Relaxed structures from a DFT study of Mn on Ga's site at the P core of the 30° Shockley partial in GaP (F-43m)

They can include metastable forms and reference structures, such as a clean host or a free molecule. Learned potentials proposed many of the starting structures, and made any amorphous part.

The defect in the dipole's cell (Ga287MnP288, net moment 4 μB), relaxed in r2SCAN:
576
Lattice="20.6184 -18.908 0.9328 19.5518 18.908 -0.8187 0 0 15.4207" pbc="T T T"
P 12.015 9.045 -0.34
Ga 27.621 9.83 -0.28
P 16.535 5.897 -0.173
Ga 25.441 6.67 -0.198
P 18.738 9.03 -0.155
P 25.411 9.028 -0.203
Ga 14.261 9.824 -0.221
Ga 20.965 9.807 -0.151
P 14.285 12.19 -0.196
P 21.07 2.74 -0.066
Ga 16.6 3.541 -0.111
Ga 23.288 3.527 -0.092
P 23.224 5.886 -0.145
Ga 18.767 6.672 -0.143
P 20.962 12.165 -0.117
Ga 23.182 12.94 -0.148
Ga 16.527 12.969 -0.124
P 23.195 15.295 -0.074
Ga 14.626 0.402 0.043
Ga 21.179 0.382 0.044
P 16.59 15.33 -0.04
Ga 18.831 16.13 -0.016
P 12.469 -0.434 0.114
Ga 25.827 -2.748 0.231
Ga 12.489 -2.799 0.262
P 28.168 -6.674 0.393
Ga 10.31 -6.048 0.444
P 10.339 -3.729 0.439
P 30.425 -3.449 0.39
Ga 30.407 -5.836 0.484
P 8.067 -6.736 0.563
Ga 5.849 -2.851 0.646
Ga 32.693 -2.701 0.829
P 5.959 -0.511 0.828
Ga 3.813 0.389 0.965
P 39.641 -0.41 1.067
Ga 37.438 0.397 1.122
P 32.869 -0.355 1.231
P 4.084 2.744 1.181
Ga 6.365 3.482 1.284
Ga 33.165 3.605 1.442
P 6.403 5.866 1.353
P 9.181 -0.55 1.482
P 33.2 5.955 1.476
Ga 8.647 6.658 1.512
P 10.988 2.712 1.637
P 30.953 2.887 1.609
Ga 28.759 6.73 1.609
P 28.743 9.077 1.627
Ga 10.896 9.861 1.563
Ga 13.216 3.537 1.734
P 13.166 5.898 1.662
P 26.56 5.901 1.722
Ga 15.404 6.68 1.74
P 15.387 9.042 1.72
Ga 24.301 9.809 1.734
P 17.724 2.747 1.84
P 24.406 2.745 1.839
Ga 19.949 3.529 1.85
Ga 26.615 3.538 1.776
P 19.886 5.887 1.793
Ga 22.11 6.669 1.783
P 22.08 9.027 1.772
Ga 17.623 9.82 1.77
P 17.635 12.181 1.805
P 24.295 12.167 1.763
Ga 19.865 12.965 1.821
P 28.887 -0.392 1.883
Ga 24.534 0.386 1.937
P 19.912 15.327 1.904
Ga 22.137 16.124 1.886
P 15.645 -0.397 2.025
P 22.322 -0.406 1.972
Ga 11.283 0.383 1.957
Ga 17.858 0.392 1.988
P 18.014 -16.143 2.126
Ga 20.238 -15.347 2.098
P 20.232 -3.545 2.105
Ga 15.773 -2.756 2.125
Ga 22.457 -2.763 2.11
P 20.299 -12.986 2.171
Ga 15.864 -12.181 2.223
Ga 22.532 -12.203 2.187
P 15.867 -9.824 2.243
P 22.552 -9.84 2.209
Ga 18.088 -9.044 2.204
P 18.066 -6.685 2.184
P 24.779 -6.695 2.224
Ga 20.29 -5.904 2.173
P 13.566 -3.555 2.208
P 26.973 -3.538 2.2
Ga 29.205 -2.71 2.241
Ga 30.94 0.628 2.242
Ga 24.789 -9.059 2.255
Ga 13.609 -5.916 2.255
Ga 27.015 -5.899 2.293
Ga 9.164 -2.84 2.27
P 29.281 -9.868 2.399
Ga 11.417 -9.07 2.366
P 11.401 -6.718 2.389
P 31.533 -6.667 2.446
Ga 6.957 -5.956 2.506
P 6.963 -3.603 2.549
Mn 7.244 0.382 2.626
Ga 33.785 -5.91 2.654
P 33.838 -3.548 2.738
Ga 36.103 -2.777 2.829
P 2.729 -0.416 2.876
Ga 0.533 0.401 2.921
P 36.338 -0.418 3.032
Ga 34.145 0.363 3.128
P 7.557 2.68 3.246
P 34.249 2.755 3.327
Ga 32.097 6.724 3.423
Ga 9.798 3.474 3.503
Ga 29.887 3.696 3.547
P 9.792 5.857 3.471
P 29.858 6.021 3.537
P 12.021 9.054 3.517
Ga 12.026 6.678 3.567
Ga 14.262 9.834 3.636
Ga 27.632 9.837 3.572
P 14.35 2.747 3.703
P 27.728 2.757 3.697
Ga 16.589 3.53 3.749
P 16.53 5.89 3.683
P 23.231 5.889 3.708
Ga 18.764 6.671 3.713
Ga 25.448 6.681 3.655
P 18.742 9.033 3.699
P 25.417 9.039 3.651
Ga 20.97 9.817 3.704
P 14.279 12.2 3.663
P 20.979 12.18 3.737
Ga 16.521 12.973 3.736
Ga 23.203 12.969 3.706
Ga 27.801 0.373 3.826
P 21.076 2.743 3.786
Ga 23.29 3.529 3.761
P 16.573 15.333 3.826
P 23.251 15.336 3.781
Ga 18.81 16.131 3.845
P 19.001 -0.402 3.907
P 25.605 -0.406 3.904
Ga 14.46 0.395 3.918
Ga 21.209 0.385 3.89
P 21.338 -16.14 4.021
Ga 23.581 -15.352 4.038
P 16.898 -3.547 4.049
Ga 19.112 -2.76 4.023
P 12.21 -0.409 4.009
Ga 16.905 -15.348 4.069
P 16.963 -12.983 4.135
P 23.647 -12.989 4.116
Ga 19.185 -12.196 4.105
P 19.2 -9.834 4.129
Ga 21.428 -9.052 4.131
P 21.411 -6.691 4.109
Ga 16.952 -5.905 4.112
Ga 23.643 -5.912 4.136
P 23.587 -3.552 4.061
Ga 12.428 -2.762 4.119
Ga 25.817 -2.757 4.094
Ga 25.89 -12.209 4.185
P 25.919 -9.839 4.196
Ga 14.758 -9.048 4.181
P 14.736 -6.693 4.167
P 28.172 -6.668 4.246
P 30.44 -3.444 4.241
P 12.545 -9.84 4.261
Ga 28.162 -9.047 4.299
Ga 10.253 -5.884 4.298
Ga 30.413 -5.832 4.336
P 10.203 -3.486 4.292
P 8.059 -6.715 4.418
Ga 5.915 -2.748 4.512
P 6.126 -0.364 4.618
Ga 32.73 -2.732 4.671
Ga 31.009 0.625 4.723
Ga 3.896 0.403 4.791
P 39.578 -0.408 4.938
Ga 37.378 0.399 5.006
P 4.094 2.767 5.025
P 33.059 -0.411 5.076
Ga 6.36 3.551 5.096
P 6.397 5.912 5.189
Ga 33.186 3.61 5.277
P 33.209 5.958 5.331
P 30.989 2.871 5.425
Ga 8.65 6.67 5.359
Ga 10.897 9.867 5.418
P 10.954 2.687 5.516
P 13.156 5.883 5.523
Ga 28.755 6.738 5.487
P 28.742 9.083 5.489
Ga 13.201 3.514 5.604
Ga 26.607 3.543 5.612
P 19.888 5.888 5.646
P 26.556 5.905 5.577
Ga 15.398 6.672 5.596
Ga 22.111 6.669 5.635
P 15.385 9.036 5.573
P 22.079 9.028 5.627
Ga 17.622 9.817 5.624
Ga 24.3 9.809 5.588
P 24.288 12.166 5.622
P 29.064 -0.341 5.728
P 17.73 2.747 5.692
P 24.4 2.745 5.695
Ga 19.953 3.529 5.703
P 17.638 12.178 5.656
Ga 19.868 12.968 5.672
P 19.919 15.329 5.75
Ga 22.142 16.135 5.726
P 15.663 -0.403 5.817
P 22.3 -0.408 5.842
Ga 17.87 0.391 5.806
Ga 24.503 0.386 5.817
P 17.998 -16.14 5.984
Ga 20.224 -15.342 5.955
P 20.294 -12.981 6.026
Ga 22.526 -12.194 6.041
P 18.065 -6.685 6.044
Ga 20.289 -5.905 6.031
P 13.568 -3.562 6.025
P 20.229 -3.547 5.966
Ga 15.774 -2.76 5.962
Ga 22.452 -2.765 5.969
Ga 11.165 0.372 6.022
Ga 15.87 -12.178 6.077
P 15.869 -9.822 6.101
P 22.552 -9.832 6.063
Ga 18.09 -9.044 6.062
Ga 24.79 -9.05 6.111
P 24.786 -6.685 6.079
Ga 13.613 -5.921 6.092
Ga 27.025 -5.886 6.147
P 26.995 -3.519 6.053
Ga 29.234 -2.678 6.089
Ga 11.417 -9.071 6.185
P 11.402 -6.721 6.173
P 29.284 -9.859 6.253
P 31.531 -6.662 6.303
Ga 6.944 -5.954 6.362
P 6.939 -3.598 6.43
Ga 9.152 -2.871 6.35
Ga 33.782 -5.906 6.52
P 33.825 -3.543 6.617
Ga 36.086 -2.764 6.697
P 2.735 -0.402 6.68
Ga 0.541 0.407 6.741
Ga 7.052 0.424 6.674
P 36.267 -0.4 6.93
P 9.138 -0.581 7.038
P 7.462 2.742 7.045
Ga 34.057 0.423 7.05
P 34.236 2.788 7.194
P 9.769 5.852 7.327
Ga 32.09 6.728 7.275
Ga 9.759 3.47 7.357
Ga 29.894 3.592 7.382
P 29.875 5.951 7.382
Ga 12.012 6.671 7.421
P 12.017 9.049 7.371
Ga 27.619 9.835 7.425
P 27.71 2.773 7.542
P 16.537 5.897 7.538
Ga 25.441 6.671 7.512
P 25.411 9.03 7.506
Ga 14.262 9.826 7.49
P 14.285 12.191 7.515
Ga 27.879 0.419 7.62
P 14.377 2.745 7.558
P 21.071 2.74 7.643
Ga 16.602 3.541 7.601
Ga 23.288 3.528 7.618
P 23.224 5.887 7.565
Ga 18.768 6.674 7.568
P 18.741 9.033 7.555
Ga 20.968 9.814 7.559
P 20.968 12.175 7.593
Ga 16.527 12.971 7.586
Ga 23.188 12.96 7.563
P 23.209 15.319 7.636
P 25.665 -0.395 7.73
P 16.589 15.332 7.671
Ga 18.828 16.133 7.696
P 12.464 -0.439 7.828
P 18.963 -0.401 7.767
Ga 14.622 0.398 7.752
Ga 21.179 0.382 7.753
P 21.338 -16.136 7.867
Ga 16.903 -15.343 7.932
Ga 23.578 -15.338 7.881
P 16.881 -3.543 7.904
P 23.596 -3.546 7.914
Ga 19.099 -2.758 7.878
Ga 25.827 -2.748 7.942
P 16.962 -12.98 7.993
P 23.645 -12.979 7.967
Ga 19.185 -12.194 7.963
Ga 25.889 -12.203 8.04
P 19.203 -9.833 7.986
Ga 14.748 -9.047 8.036
Ga 21.431 -9.05 7.988
P 14.722 -6.689 8.022
P 21.416 -6.689 7.965
Ga 16.941 -5.903 7.968
Ga 23.648 -5.906 7.99
Ga 12.488 -2.805 7.971
P 12.527 -9.822 8.113
P 25.918 -9.835 8.053
P 28.169 -6.668 8.104
Ga 10.312 -6.053 8.146
P 10.339 -3.738 8.14
P 30.426 -3.447 8.101
Ga 28.161 -9.046 8.155
Ga 30.409 -5.833 8.195
P 8.065 -6.728 8.264
Ga 5.858 -2.783 8.385
Ga 32.694 -2.699 8.54
P 5.898 -0.407 8.535
Ga 3.751 0.427 8.656
P 39.631 -0.407 8.784
Ga 37.431 0.398 8.837
P 32.872 -0.354 8.944
P 4.057 2.775 8.882
Ga 6.328 3.545 8.957
P 6.386 5.907 9.049
Ga 33.166 3.605 9.154
P 33.201 5.956 9.186
Ga 8.641 6.665 9.22
P 9.207 -0.596 9.307
P 10.988 2.701 9.339
P 30.954 2.887 9.319
Ga 28.759 6.729 9.315
P 28.743 9.075 9.33
Ga 10.895 9.862 9.274
Ga 13.216 3.533 9.445
P 13.164 5.895 9.372
P 26.56 5.9 9.43
P 15.387 9.041 9.43
Ga 24.301 9.809 9.443
P 24.406 2.745 9.549
Ga 26.616 3.537 9.485
P 19.886 5.887 9.503
Ga 15.403 6.679 9.451
Ga 22.11 6.669 9.493
P 22.08 9.028 9.482
Ga 17.623 9.82 9.481
P 17.636 12.182 9.515
P 24.294 12.167 9.471
Ga 19.866 12.967 9.532
P 28.888 -0.391 9.594
Ga 24.534 0.385 9.647
P 17.726 2.747 9.551
Ga 19.95 3.529 9.56
P 19.915 15.329 9.614
Ga 22.14 16.128 9.594
P 15.651 -0.4 9.73
P 22.322 -0.407 9.682
Ga 11.301 0.375 9.683
Ga 17.862 0.391 9.695
P 18.01 -16.141 9.837
Ga 20.232 -15.343 9.81
P 20.232 -3.546 9.815
Ga 15.777 -2.759 9.833
Ga 22.457 -2.764 9.821
P 20.297 -12.982 9.883
Ga 15.865 -12.181 9.934
Ga 22.528 -12.197 9.899
P 22.551 -9.835 9.921
Ga 18.089 -9.045 9.915
P 18.066 -6.686 9.895
P 24.778 -6.691 9.936
Ga 20.29 -5.905 9.883
P 13.571 -3.562 9.914
P 26.973 -3.536 9.911
P 15.867 -9.825 9.953
Ga 24.786 -9.053 9.969
Ga 13.612 -5.921 9.962
Ga 27.015 -5.897 10.005
Ga 9.185 -2.887 9.993
Ga 29.205 -2.709 9.952
Ga 30.941 0.629 9.953
P 29.281 -9.862 10.109
Ga 11.419 -9.076 10.072
P 11.404 -6.727 10.09
P 31.533 -6.665 10.157
Ga 6.955 -5.961 10.21
P 6.971 -3.609 10.254
Ga 7.212 0.393 10.337
Ga 33.786 -5.909 10.365
P 33.838 -3.547 10.449
Ga 36.103 -2.776 10.541
P 2.724 -0.411 10.585
Ga 0.53 0.403 10.638
P 36.34 -0.418 10.75
Ga 34.146 0.364 10.843
P 7.503 2.706 10.867
P 34.25 2.756 11.04
Ga 32.096 6.724 11.134
Ga 9.783 3.447 11.195
P 9.777 5.837 11.177
P 29.858 6.021 11.246
P 12.016 9.045 11.227
Ga 29.886 3.697 11.257
Ga 12.015 6.666 11.275
Ga 14.258 9.829 11.346
Ga 27.633 9.827 11.277
P 14.353 2.744 11.413
P 27.727 2.757 11.407
P 16.53 5.889 11.393
P 23.23 5.888 11.418
Ga 18.763 6.67 11.424
Ga 25.447 6.678 11.364
P 18.741 9.031 11.409
P 25.417 9.035 11.359
Ga 20.969 9.815 11.414
P 14.278 12.196 11.373
P 20.978 12.177 11.446
Ga 16.52 12.971 11.446
Ga 23.203 12.963 11.416
Ga 27.801 0.373 11.537
P 21.076 2.742 11.496
Ga 16.591 3.53 11.459
Ga 23.29 3.528 11.471
P 16.575 15.332 11.536
P 23.254 15.327 11.486
P 19.002 -0.403 11.617
P 25.604 -0.406 11.614
Ga 14.481 0.393 11.628
Ga 21.209 0.385 11.6
Ga 18.813 16.129 11.555
P 21.333 -16.138 11.731
Ga 23.572 -15.342 11.75
Ga 19.113 -2.761 11.733
P 12.242 -0.421 11.718
Ga 16.905 -15.348 11.783
P 16.963 -12.983 11.847
P 23.643 -12.982 11.83
Ga 19.186 -12.196 11.819
P 19.2 -9.834 11.842
Ga 21.429 -9.052 11.846
P 21.411 -6.691 11.822
Ga 16.952 -5.906 11.823
Ga 23.643 -5.912 11.85
P 23.587 -3.553 11.773
P 16.899 -3.548 11.759
Ga 12.442 -2.775 11.829
Ga 25.816 -2.757 11.805
Ga 25.887 -12.204 11.901
P 25.918 -9.837 11.91
Ga 14.758 -9.049 11.892
P 14.736 -6.695 11.878
P 12.544 -9.84 11.973
Ga 28.161 -9.046 12.011
P 28.172 -6.668 11.958
Ga 10.263 -5.911 12.006
Ga 30.413 -5.832 12.047
P 10.226 -3.524 12.001
P 30.44 -3.444 11.952
P 8.063 -6.729 12.119
Ga 5.93 -2.796 12.229
P 6.174 -0.43 12.33
Ga 32.73 -2.732 12.382
Ga 31.008 0.626 12.435
Ga 3.937 0.391 12.469
P 39.59 -0.41 12.659
Ga 37.386 0.398 12.724
P 4.094 2.752 12.726
P 33.058 -0.411 12.788
Ga 6.354 3.518 12.801
P 6.4 5.887 12.893
Ga 33.185 3.611 12.989
P 33.207 5.959 13.043
P 30.988 2.872 13.136
Ga 8.647 6.66 13.069
Ga 10.895 9.862 13.128
P 10.95 2.679 13.216
P 13.153 5.879 13.231
Ga 28.754 6.737 13.198
P 28.741 9.081 13.199
Ga 13.197 3.512 13.308
Ga 26.607 3.542 13.322
P 26.556 5.904 13.287
Ga 15.395 6.67 13.305
Ga 22.111 6.665 13.345
P 15.383 9.034 13.283
P 22.077 9.023 13.337
Ga 17.621 9.815 13.334
Ga 24.298 9.8 13.298
P 24.287 12.154 13.331
P 29.064 -0.341 13.439
P 17.73 2.747 13.402
P 24.399 2.745 13.406
Ga 19.953 3.528 13.413
P 19.887 5.886 13.356
P 17.638 12.177 13.366
Ga 19.869 12.965 13.382
Ga 22.151 16.126 13.432
P 15.671 -0.403 13.531
Ga 17.876 0.391 13.519
Ga 24.503 0.385 13.528
P 19.923 15.327 13.459
P 22.3 -0.408 13.554
P 18.002 -16.141 13.698
Ga 20.23 -15.345 13.671
P 20.296 -12.984 13.741
Ga 20.288 -5.905 13.743
P 13.573 -3.564 13.741
P 20.228 -3.547 13.677
Ga 15.778 -2.761 13.675
Ga 22.452 -2.765 13.68
Ga 11.192 0.365 13.708
Ga 15.869 -12.178 13.789
Ga 22.529 -12.198 13.759
P 15.868 -9.822 13.814
P 22.553 -9.836 13.778
Ga 24.792 -9.057 13.829
Ga 18.089 -9.043 13.774
P 18.064 -6.685 13.756
P 24.787 -6.69 13.793
Ga 13.614 -5.923 13.805
P 26.995 -3.521 13.763
Ga 29.233 -2.678 13.8
Ga 11.417 -9.074 13.901
P 11.403 -6.723 13.893
Ga 27.024 -5.887 13.859
P 29.282 -9.867 13.962
P 31.53 -6.665 14.013
Ga 9.164 -2.91 14.042
Ga 6.952 -5.992 14.07
P 6.957 -3.651 14.133
Ga 33.781 -5.908 14.23
P 33.825 -3.544 14.327
Ga 36.086 -2.766 14.407
P 2.79 -0.413 14.386
Ga 7.088 0.38 14.384
Ga 0.578 0.398 14.456
P 36.268 -0.402 14.641
P 9.178 -0.612 14.662
Ga 34.057 0.423 14.761
P 7.469 2.71 14.752
P 34.237 2.787 14.905
P 9.768 5.843 15.035
Ga 32.088 6.729 14.988
Ga 9.763 3.457 15.068
Ga 29.893 3.593 15.093
P 29.873 5.952 15.094
Ga 12.011 6.667 15.131
Ga 27.878 0.42 15.331
P 14.375 2.747 15.266
P 27.709 2.773 15.252
P 25.665 -0.395 15.441
P 18.963 -0.4 15.481
P 21.352 -16.144 15.581
Ga 23.597 -15.36 15.6
Ga 16.905 -15.344 15.643
P 16.881 -3.542 15.618
P 23.596 -3.546 15.624
Ga 19.1 -2.758 15.59
P 16.962 -12.98 15.704
P 23.653 -12.997 15.681
Ga 19.185 -12.196 15.675
P 19.203 -9.833 15.697
Ga 21.431 -9.051 15.7
Ga 14.747 -9.046 15.748
P 14.721 -6.687 15.737
P 21.416 -6.69 15.676
Ga 16.94 -5.902 15.68
Ga 23.648 -5.907 15.701
Ga 25.902 -12.235 15.757
P 25.923 -9.858 15.767
P 12.525 -9.821 15.829
Ga 28.161 -9.054 15.865
